Relaxed surfaces of Fe23B6 (Cmmm)

Miller indices refer to the conventional cell with roughly a = 2.9 Å, b = 72.1 Å, c = 2.9 Å. A slab's termination, or an adsorbate's site, needn't be the most stable one. Unless it was free, the lattice is the bulk crystal's, which may come from another functional.

A (010) slab (6 B and 23 Fe atoms, net moment 57.4 μB), relaxed in r2SCAN with the first 20 atoms held:
29
Lattice="2.8606 0 0 0 2.891 0 0 0 48.5403" pbc="T T F"
Fe 0 1.446 12.306
Fe 1.43 0 13.725
Fe 0 1.446 15.15
Fe 1.43 0 16.569
Fe 0 1.446 17.975
Fe 1.43 0 19.504
B 0 1.446 20.153
B 0 0 21.159
Fe 1.43 1.446 21.808
Fe 0 0 23.341
Fe 1.43 1.446 24.76
Fe 0 0 26.185
Fe 1.43 1.446 27.611
Fe 0 0 29.03
Fe 1.43 1.446 30.562
B 0 0 31.212
B 0 1.446 32.218
Fe 1.43 0 32.866
Fe 0 1.446 34.396
Fe 1.43 0 35.802
Fe 0 0 7.191
B 1.43 1.446 7.645
B 1.43 0 8.702
Fe 0 1.446 9.402
Fe 1.43 0 10.895
Fe 0 1.446 37.223
Fe 1.43 0 38.65
Fe 0 1.446 40.103
Fe 1.43 0 41.437

A (010) slab (6 B and 23 Fe atoms, net moment 57.2 μB), relaxed in r2SCAN with the first 21 atoms held:
29
Lattice="2.8606 0 0 0 2.891 0 0 0 48.539" pbc="T T F"
Fe 1.43 1.446 11.34
Fe 0 0 12.758
Fe 1.43 1.446 14.291
B 0 0 14.941
B 0 1.446 15.947
Fe 1.43 0 16.595
Fe 0 1.446 18.125
Fe 1.43 0 19.53
Fe 0 1.446 20.95
Fe 1.43 0 22.374
Fe 0 1.446 23.794
Fe 1.43 0 25.199
Fe 0 1.446 26.731
B 1.43 0 27.376
B 1.43 1.446 28.384
Fe 0 0 29.03
Fe 1.43 1.446 30.561
Fe 0 0 31.966
Fe 1.43 1.446 33.386
Fe 0 0 34.81
Fe 1.43 1.446 36.23
Fe 0 0 7.122
Fe 1.43 1.446 8.458
Fe 0 0 9.914
Fe 0 0 37.64
Fe 1.43 1.446 39.133
B 0 0 39.833
B 0 1.446 40.891
Fe 1.43 0 41.343

A (010) slab (6 B and 23 Fe atoms, net moment 52.6 μB), relaxed in RPBE with the first 22 atoms held:
29
Lattice="2.8858 0 0 0 2.9226 0 0 0 48.6568" pbc="T T F"
Fe 0 0 10.922
Fe 1.443 1.461 12.324
Fe 0 0 13.758
Fe 1.443 1.461 15.191
Fe 0 0 16.593
Fe 1.443 1.461 18.146
B 0 0 18.787
B 0 1.461 19.804
Fe 1.443 0 20.445
Fe 0 1.461 21.997
Fe 1.443 0 23.395
Fe 0 1.461 24.825
Fe 1.443 0 26.261
Fe 0 1.461 27.691
Fe 1.443 0 29.09
Fe 0 1.461 30.642
B 1.443 0 31.283
B 1.443 1.461 32.301
Fe 0 0 32.942
Fe 1.443 1.461 34.494
Fe 0 0 35.893
Fe 1.443 1.461 37.323
Fe 1.443 0 7.228
B 0 1.461 7.637
B 0 0 8.723
Fe 1.443 1.461 9.393
Fe 0 0 38.763
Fe 1.443 1.461 40.227
Fe 0 0 41.593

A (010) slab with N added as an adsorbate (24 B, 92 Fe and 1 N atoms, net moment 207.6 μB), relaxed in RPBE with the first 104 atoms held:
117
Lattice="0 5.8451 0 -5.7717 -2.9226 0 0 0 48.6568" pbc="T T F"
Fe -4.329 0 5.978
Fe -1.443 0 5.978
Fe -4.329 2.923 5.978
Fe -1.443 2.923 5.978
B -2.886 -1.461 6.387
B -2.886 1.461 6.387
B 0 1.461 6.387
B 0 4.384 6.387
B -2.886 0 7.473
B 0 0 7.473
B -2.886 2.923 7.473
B 0 2.923 7.473
Fe -4.329 -1.461 8.143
Fe -4.329 1.461 8.143
Fe -1.443 1.461 8.143
Fe -1.443 4.384 8.143
Fe -2.886 0 9.672
Fe 0 0 9.672
Fe -2.886 2.923 9.672
Fe 0 2.923 9.672
Fe -4.329 -1.461 11.074
Fe -4.329 1.461 11.074
Fe -1.443 1.461 11.074
Fe -1.443 4.384 11.074
Fe -2.886 0 12.508
Fe 0 0 12.508
Fe -2.886 2.923 12.508
Fe 0 2.923 12.508
Fe -4.329 -1.461 13.941
Fe -4.329 1.461 13.941
Fe -1.443 1.461 13.941
Fe -1.443 4.384 13.941
Fe -2.886 0 15.343
Fe 0 0 15.343
Fe -2.886 2.923 15.343
Fe 0 2.923 15.343
Fe -4.329 -1.461 16.896
Fe -4.329 1.461 16.896
Fe -1.443 1.461 16.896
Fe -1.443 4.384 16.896
B -2.886 0 17.537
B 0 0 17.537
B -2.886 2.923 17.537
B 0 2.923 17.537
B -2.886 -1.461 18.554
B -2.886 1.461 18.554
B 0 1.461 18.554
B 0 4.384 18.554
Fe -4.329 0 19.195
Fe -1.443 0 19.195
Fe -4.329 2.923 19.195
Fe -1.443 2.923 19.195
Fe -2.886 -1.461 20.747
Fe -2.886 1.461 20.747
Fe 0 1.461 20.747
Fe 0 4.384 20.747
Fe -4.329 0 22.145
Fe -1.443 0 22.145
Fe -4.329 2.923 22.145
Fe -1.443 2.923 22.145
Fe -2.886 -1.461 23.575
Fe -2.886 1.461 23.575
Fe 0 1.461 23.575
Fe 0 4.384 23.575
Fe -4.329 0 25.011
Fe -1.443 0 25.011
Fe -4.329 2.923 25.011
Fe -1.443 2.923 25.011
Fe -2.886 -1.461 26.441
Fe -2.886 1.461 26.441
Fe 0 1.461 26.441
Fe 0 4.384 26.441
Fe -4.329 0 27.84
Fe -1.443 0 27.84
Fe -4.329 2.923 27.84
Fe -1.443 2.923 27.84
Fe -2.886 -1.461 29.392
Fe -2.886 1.461 29.392
Fe 0 1.461 29.392
Fe 0 4.384 29.392
B -4.329 0 30.033
B -1.443 0 30.033
B -4.329 2.923 30.033
B -1.443 2.923 30.033
B -4.329 -1.461 31.051
B -4.329 1.461 31.051
B -1.443 1.461 31.051
B -1.443 4.384 31.051
Fe -2.886 0 31.692
Fe 0 0 31.692
Fe -2.886 2.923 31.692
Fe 0 2.923 31.692
Fe -4.329 -1.461 33.244
Fe -4.329 1.461 33.244
Fe -1.443 1.461 33.244
Fe -1.443 4.384 33.244
Fe -2.886 0 34.643
Fe 0 0 34.643
Fe -2.886 2.923 34.643
Fe 0 2.923 34.643
Fe -4.329 -1.461 36.073
Fe -4.329 1.461 36.073
Fe -1.443 1.461 36.073
Fe -1.443 4.384 36.073
Fe -5.753 0.005 37.508
Fe -2.904 -0.005 37.508
Fe -5.753 2.917 37.508
Fe -2.904 2.928 37.508
Fe -1.443 1.461 38.805
Fe -4.291 -1.461 39.006
Fe -4.366 1.461 39.006
Fe -1.443 4.384 38.962
Fe -2.819 0.093 40.357
Fe -0.066 0.093 40.357
Fe -2.819 2.829 40.357
Fe -0.067 2.829 40.357
N -1.443 1.461 40.742

A (010) slab (24 B and 92 Fe atoms, net moment 210.1 μB), relaxed in RPBE with the first 104 atoms held:
116
Lattice="0 5.8451 0 -5.7717 -2.9226 0 0 0 48.6568" pbc="T T F"
Fe -4.329 0 5.978
Fe -1.443 0 5.978
Fe -4.329 2.923 5.978
Fe -1.443 2.923 5.978
B -2.886 -1.461 6.387
B -2.886 1.461 6.387
B 0 1.461 6.387
B 0 4.384 6.387
B -2.886 0 7.473
B 0 0 7.473
B -2.886 2.923 7.473
B 0 2.923 7.473
Fe -4.329 -1.461 8.143
Fe -4.329 1.461 8.143
Fe -1.443 1.461 8.143
Fe -1.443 4.384 8.143
Fe -2.886 0 9.672
Fe 0 0 9.672
Fe -2.886 2.923 9.672
Fe 0 2.923 9.672
Fe -4.329 -1.461 11.074
Fe -4.329 1.461 11.074
Fe -1.443 1.461 11.074
Fe -1.443 4.384 11.074
Fe -2.886 0 12.508
Fe 0 0 12.508
Fe -2.886 2.923 12.508
Fe 0 2.923 12.508
Fe -4.329 -1.461 13.941
Fe -4.329 1.461 13.941
Fe -1.443 1.461 13.941
Fe -1.443 4.384 13.941
Fe -2.886 0 15.343
Fe 0 0 15.343
Fe -2.886 2.923 15.343
Fe 0 2.923 15.343
Fe -4.329 -1.461 16.896
Fe -4.329 1.461 16.896
Fe -1.443 1.461 16.896
Fe -1.443 4.384 16.896
B -2.886 0 17.537
B 0 0 17.537
B -2.886 2.923 17.537
B 0 2.923 17.537
B -2.886 -1.461 18.554
B -2.886 1.461 18.554
B 0 1.461 18.554
B 0 4.384 18.554
Fe -4.329 0 19.195
Fe -1.443 0 19.195
Fe -4.329 2.923 19.195
Fe -1.443 2.923 19.195
Fe -2.886 -1.461 20.747
Fe -2.886 1.461 20.747
Fe 0 1.461 20.747
Fe 0 4.384 20.747
Fe -4.329 0 22.145
Fe -1.443 0 22.145
Fe -4.329 2.923 22.145
Fe -1.443 2.923 22.145
Fe -2.886 -1.461 23.575
Fe -2.886 1.461 23.575
Fe 0 1.461 23.575
Fe 0 4.384 23.575
Fe -4.329 0 25.011
Fe -1.443 0 25.011
Fe -4.329 2.923 25.011
Fe -1.443 2.923 25.011
Fe -2.886 -1.461 26.441
Fe -2.886 1.461 26.441
Fe 0 1.461 26.441
Fe 0 4.384 26.441
Fe -4.329 0 27.84
Fe -1.443 0 27.84
Fe -4.329 2.923 27.84
Fe -1.443 2.923 27.84
Fe -2.886 -1.461 29.392
Fe -2.886 1.461 29.392
Fe 0 1.461 29.392
Fe 0 4.384 29.392
B -4.329 0 30.033
B -1.443 0 30.033
B -4.329 2.923 30.033
B -1.443 2.923 30.033
B -4.329 -1.461 31.051
B -4.329 1.461 31.051
B -1.443 1.461 31.051
B -1.443 4.384 31.051
Fe -2.886 0 31.692
Fe 0 0 31.692
Fe -2.886 2.923 31.692
Fe 0 2.923 31.692
Fe -4.329 -1.461 33.244
Fe -4.329 1.461 33.244
Fe -1.443 1.461 33.244
Fe -1.443 4.384 33.244
Fe -2.886 0 34.643
Fe 0 0 34.643
Fe -2.886 2.923 34.643
Fe 0 2.923 34.643
Fe -4.329 -1.461 36.073
Fe -4.329 1.461 36.073
Fe -1.443 1.461 36.073
Fe -1.443 4.384 36.073
Fe -2.886 0 37.512
Fe 0 0 37.512
Fe -2.886 2.922 37.512
Fe 0 2.922 37.512
Fe -4.329 -1.461 38.975
Fe -4.328 1.461 38.975
Fe -1.443 1.461 38.977
Fe -1.443 4.384 38.974
Fe -5.771 -2.921 40.339
Fe -2.886 0.001 40.339
Fe -2.886 2.921 40.339
Fe 0 2.921 40.339
